Relaxed structures from a DFT study of these cases:
- the reaction Hf* + iPrOH(g) → Hf(OiPr)* + H* (on O) at a top Hf atom (originally bonded to 6 O) on bare monoclinic HfO2(-111)
- a top Hf atom (originally bonded to 6 O) carrying 1 OiPr (the surface has 1 H on its O atoms) on bare monoclinic HfO2(-111)

They can include metastable forms and reference structures, such as a clean host or a free molecule. Learned potentials proposed many of the starting structures, and made any amorphous part.

A slab (C3H8Hf36O73), relaxed in r2SCAN+rVV10 with the first 36 atoms held:
120
Lattice="11.8704 0 0 -4.9449 11.0328 0 0 0 27.5" pbc="T T F"
O 7.925 3.174 6
O 2.319 6.852 6
O -3.286 10.529 6
O 10.59 0.415 6.448
O 4.985 4.093 6.448
O -0.62 7.771 6.448
O 4.385 0.5 6.553
O -1.22 4.177 6.553
O 5.045 7.855 6.553
O 8.164 0.628 6.949
Hf 9.442 2.306 6.904
O 2.559 4.306 6.949
Hf 3.837 5.984 6.904
O -3.046 7.983 6.949
Hf -1.768 9.662 6.904
O 1.771 1.988 7.136
O 8.036 5.665 7.136
O 2.431 9.343 7.136
Hf 3.791 2.556 7.16
Hf -1.815 6.234 7.16
Hf 4.451 9.911 7.16
Hf 6.25 0.095 7.445
Hf 0.579 0.316 7.425
Hf 0.645 3.773 7.445
Hf 6.844 3.994 7.425
Hf 6.91 7.45 7.445
Hf 1.239 7.671 7.425
O 5.826 2.099 7.943
O 0.221 5.776 7.943
O 6.486 9.454 7.943
O -0.571 2.208 8.154
O 5.695 5.886 8.154
O 0.089 9.564 8.154
O 8.513 3.061 8.492
O 2.908 6.738 8.492
O -2.697 10.416 8.492
O 3.738 2.911 9.119
O -1.864 6.58 9.13
O 4.393 10.256 9.136
O 6.642 0.176 9.499
O 1.033 3.859 9.498
O 7.3 7.545 9.497
O 0.231 0.273 9.731
O 6.48 3.944 9.732
O 0.897 7.632 9.73
Hf 5.5 2.02 10.038
Hf -0.118 5.705 10.025
Hf 6.141 9.388 10.026
O 4.211 0.423 10.15
O -1.387 4.112 10.198
O 4.874 7.787 10.177
Hf -0.306 2.258 10.295
Hf 5.995 5.923 10.296
Hf 0.375 9.602 10.271
Hf 8.516 3.54 10.492
Hf 2.942 7.231 10.502
Hf -2.664 10.884 10.47
O 9.648 1.674 10.566
O 4.058 5.348 10.625
O -1.565 9.033 10.595
Hf 2.774 3.769 10.715
Hf -2.849 7.426 10.75
Hf 8.366 0.106 10.768
O 8.042 5.519 11.034
O 1.747 1.837 11.053
O 2.427 9.205 11.068
O 7.231 1.925 11.272
O 1.623 5.612 11.269
O -3.987 9.288 11.281
O 4.416 2.776 11.611
O -1.068 6.582 11.628
O 5.193 10.253 11.645
O -0.246 2.72 12.341
O 6.072 6.522 12.273
O 0.421 10.139 12.277
O 8.914 3.566 12.567
O 3.242 7.262 12.618
O -2.381 10.966 12.594
O 2.421 3.685 12.823
O -3.165 7.37 12.839
O 8.045 0.05 12.867
O 6.369 3.873 13.108
Hf 1.495 1.741 13.216
Hf 2.007 5.687 13.319
Hf 2.105 9.171 13.341
Hf -3.575 9.365 13.325
Hf 7.641 2.081 13.424
Hf 7.678 5.42 13.407
Hf 4.476 3.273 13.553
Hf -1.1 6.946 13.58
O 0.913 7.486 13.637
Hf 5.164 10.585 13.608
O 0.289 0.142 13.723
O 0.121 5.115 13.847
Hf 5.094 7.175 13.847
O 5.729 1.568 13.921
Hf -1.33 3.518 13.87
O 6.409 8.839 13.894
Hf -0.491 10.873 13.872
O 9.679 1.518 14.148
O 3.881 5.284 14.198
O -1.701 9.007 14.201
O 3.264 1.688 14.3
O -2.26 5.451 14.261
O 3.952 9.049 14.319
O 6.556 6.22 14.798
O 1.014 9.997 14.771
O 0.354 2.615 14.899
O 8.154 3.457 14.96
H 0.124 1.875 15.471
H 5.864 2.658 16.196
H 6.08 4.435 16.31
C 7.918 3.321 16.363
H 8.251 2.314 16.659
C 6.432 3.465 16.668
H 8.439 5.358 16.824
H 9.809 4.238 16.901
C 8.742 4.351 17.117
H 6.253 3.401 17.744
H 8.604 4.234 18.193

A slab (C3H8Hf36O73), relaxed in r2SCAN+rVV10 with the first 36 atoms held:
120
Lattice="11.8704 0 0 -4.9449 11.0328 0 0 0 27.5" pbc="T T F"
O 7.925 3.174 6
O 2.319 6.852 6
O -3.286 10.529 6
O 10.59 0.415 6.448
O 4.985 4.093 6.448
O -0.62 7.771 6.448
O 4.385 0.5 6.553
O -1.22 4.177 6.553
O 5.045 7.855 6.553
O 8.164 0.628 6.949
Hf 9.442 2.306 6.904
O 2.559 4.306 6.949
Hf 3.837 5.984 6.904
O -3.046 7.983 6.949
Hf -1.768 9.662 6.904
O 1.771 1.988 7.136
O 8.036 5.665 7.136
O 2.431 9.343 7.136
Hf 3.791 2.556 7.16
Hf -1.815 6.234 7.16
Hf 4.451 9.911 7.16
Hf 6.25 0.095 7.445
Hf 0.579 0.316 7.425
Hf 0.645 3.773 7.445
Hf 6.844 3.994 7.425
Hf 6.91 7.45 7.445
Hf 1.239 7.671 7.425
O 5.826 2.099 7.943
O 0.221 5.776 7.943
O 6.486 9.454 7.943
O -0.571 2.208 8.154
O 5.695 5.886 8.154
O 0.089 9.564 8.154
O 8.513 3.061 8.492
O 2.908 6.738 8.492
O -2.697 10.416 8.492
O 3.739 2.913 9.118
O -1.863 6.582 9.131
O 4.394 10.259 9.134
O 6.643 0.177 9.498
O 1.032 3.859 9.498
O 7.302 7.545 9.497
O 0.231 0.273 9.733
O 6.479 3.945 9.732
O 0.897 7.632 9.73
Hf 5.5 2.021 10.037
Hf -0.118 5.706 10.024
Hf 6.141 9.388 10.027
O 4.21 0.424 10.144
O -1.386 4.112 10.194
O 4.874 7.787 10.169
Hf -0.306 2.259 10.298
Hf 5.994 5.924 10.295
Hf 0.375 9.604 10.271
Hf 8.516 3.542 10.492
Hf 2.943 7.234 10.5
Hf -2.662 10.885 10.472
O 9.65 1.674 10.57
O 4.058 5.349 10.628
O -1.562 9.031 10.599
Hf 2.773 3.77 10.713
Hf 8.366 0.106 10.765
Hf -2.848 7.426 10.75
O 8.041 5.521 11.033
O 1.745 1.837 11.054
O 2.427 9.206 11.065
O 7.231 1.928 11.269
O 1.621 5.615 11.267
O -3.983 9.287 11.279
O 4.413 2.774 11.61
O -1.068 6.572 11.635
O 5.181 10.24 11.644
O -0.248 2.733 12.349
O 6.076 6.535 12.271
O 0.428 10.158 12.273
O 8.914 3.573 12.564
O 3.253 7.267 12.615
O -2.359 10.965 12.597
O 2.421 3.694 12.819
O -3.164 7.373 12.839
O 8.043 0.054 12.865
O 6.368 3.879 13.102
Hf 1.492 1.736 13.214
Hf 2.011 5.698 13.311
Hf 2.111 9.179 13.335
Hf -3.574 9.366 13.321
Hf 7.641 2.086 13.416
Hf 7.681 5.423 13.4
Hf 4.476 3.28 13.547
O 0.274 0.146 13.625
Hf -1.096 6.956 13.585
O 0.912 7.5 13.598
Hf 5.167 10.595 13.605
Hf 5.101 7.186 13.849
O 5.726 1.576 13.922
Hf -1.333 3.51 13.882
O 0.145 5.138 13.933
O 6.417 8.848 13.914
Hf -0.487 10.88 13.869
O 9.677 1.53 14.121
O 3.872 5.29 14.206
O -2.253 5.444 14.246
O -1.698 9.004 14.2
O 3.256 1.707 14.309
O 3.955 9.053 14.316
O 6.559 6.219 14.795
O 1.014 9.995 14.768
O 0.374 2.591 14.892
O 8.16 3.458 14.956
H 0.891 3.172 15.458
H 5.872 2.677 16.202
H 6.112 4.449 16.334
C 7.935 3.31 16.359
H 8.26 2.297 16.643
C 6.454 3.47 16.68
H 8.491 5.336 16.829
H 9.843 4.192 16.889
C 8.779 4.322 17.113
H 6.284 3.396 17.755
H 8.65 4.201 18.19

A slab (C3H8Hf36O73), relaxed in r2SCAN+rVV10 with the first 36 atoms held:
120
Lattice="11.8704 0 0 -4.9449 11.0328 0 0 0 27.5" pbc="T T F"
O 7.925 3.174 6
O 2.319 6.852 6
O -3.286 10.529 6
O 10.59 0.415 6.448
O 4.985 4.093 6.448
O -0.62 7.771 6.448
O 4.385 0.5 6.553
O -1.22 4.177 6.553
O 5.045 7.855 6.553
O 8.164 0.628 6.949
Hf 9.442 2.306 6.904
O 2.559 4.306 6.949
Hf 3.837 5.984 6.904
O -3.046 7.983 6.949
Hf -1.768 9.662 6.904
O 1.771 1.988 7.136
O 8.036 5.665 7.136
O 2.431 9.343 7.136
Hf 3.791 2.556 7.16
Hf -1.815 6.234 7.16
Hf 4.451 9.911 7.16
Hf 6.25 0.095 7.445
Hf 0.579 0.316 7.425
Hf 0.645 3.773 7.445
Hf 6.844 3.994 7.425
Hf 6.91 7.45 7.445
Hf 1.239 7.671 7.425
O 5.826 2.099 7.943
O 0.221 5.776 7.943
O 6.486 9.454 7.943
O -0.571 2.208 8.154
O 5.695 5.886 8.154
O 0.089 9.564 8.154
O 8.513 3.061 8.492
O 2.908 6.738 8.492
O -2.697 10.416 8.492
O 3.74 2.891 9.128
O -1.875 6.548 9.13
O 4.395 10.247 9.128
O 6.638 0.182 9.498
O 1.027 3.857 9.507
O 7.296 7.535 9.495
O 0.227 0.273 9.74
O 6.492 3.938 9.735
O 0.883 7.615 9.727
Hf 5.489 2.023 10.032
Hf -0.117 5.701 10.032
Hf 6.145 9.385 10.028
O 4.22 0.426 10.192
O 4.874 7.788 10.196
Hf -0.296 2.251 10.341
O -1.383 4.103 10.254
Hf 5.981 5.917 10.269
Hf 0.376 9.592 10.271
Hf 8.54 3.529 10.511
Hf 2.935 7.216 10.499
Hf -2.669 10.881 10.471
O 9.632 1.672 10.573
O 4.043 5.348 10.575
O -1.571 9.026 10.557
Hf 8.368 0.076 10.74
Hf 2.774 3.766 10.73
Hf -2.841 7.437 10.733
O 1.788 1.831 11.032
O 8.027 5.508 11.045
O 2.419 9.184 11.033
O 7.225 1.925 11.286
O 1.617 5.599 11.276
O -3.99 9.287 11.268
O 4.511 2.872 11.638
O -1.08 6.592 11.626
O 5.182 10.253 11.634
O 5.996 6.409 12.271
O 0.386 10.051 12.285
O -0.251 2.6 12.373
O 3.211 7.237 12.623
O -2.397 10.932 12.598
O 8.837 3.572 12.676
O 2.426 3.665 12.813
O -3.188 7.38 12.801
O 3.05 11.006 12.807
Hf 1.472 1.705 13.22
Hf 7.614 1.981 13.341
Hf 7.652 5.466 13.32
Hf 1.986 5.662 13.331
Hf 2.076 9.124 13.342
Hf -3.609 9.356 13.327
Hf 4.464 3.219 13.606
O 6.462 3.79 13.564
Hf -1.14 6.923 13.591
O 0.882 7.455 13.645
Hf 5.124 10.573 13.603
O 0.249 0.108 13.727
O 0.068 5.137 13.822
O 6.36 8.81 13.815
O 5.707 1.47 13.867
Hf 5.066 7.148 13.866
Hf -0.513 10.818 13.88
Hf -1.301 3.546 14.042
O 9.487 1.497 14.136
O 3.854 5.261 14.22
O -1.743 8.97 14.218
O 3.277 1.658 14.306
O -2.37 5.45 14.263
O 3.93 9.035 14.323
O 0.544 2.66 14.812
O 6.574 6.263 14.767
O 0.997 9.947 14.776
H 0.446 2.409 15.734
H 8.173 3.352 15.711
O 10.235 3.416 15.997
C 8.938 3.393 16.535
H 8.779 5.542 16.679
H 8.949 1.251 16.782
C 8.66 4.668 17.317
C 8.753 2.143 17.379
H 7.643 4.668 17.716
H 7.74 2.082 17.784
H 9.367 4.733 18.148
H 9.461 2.165 18.211
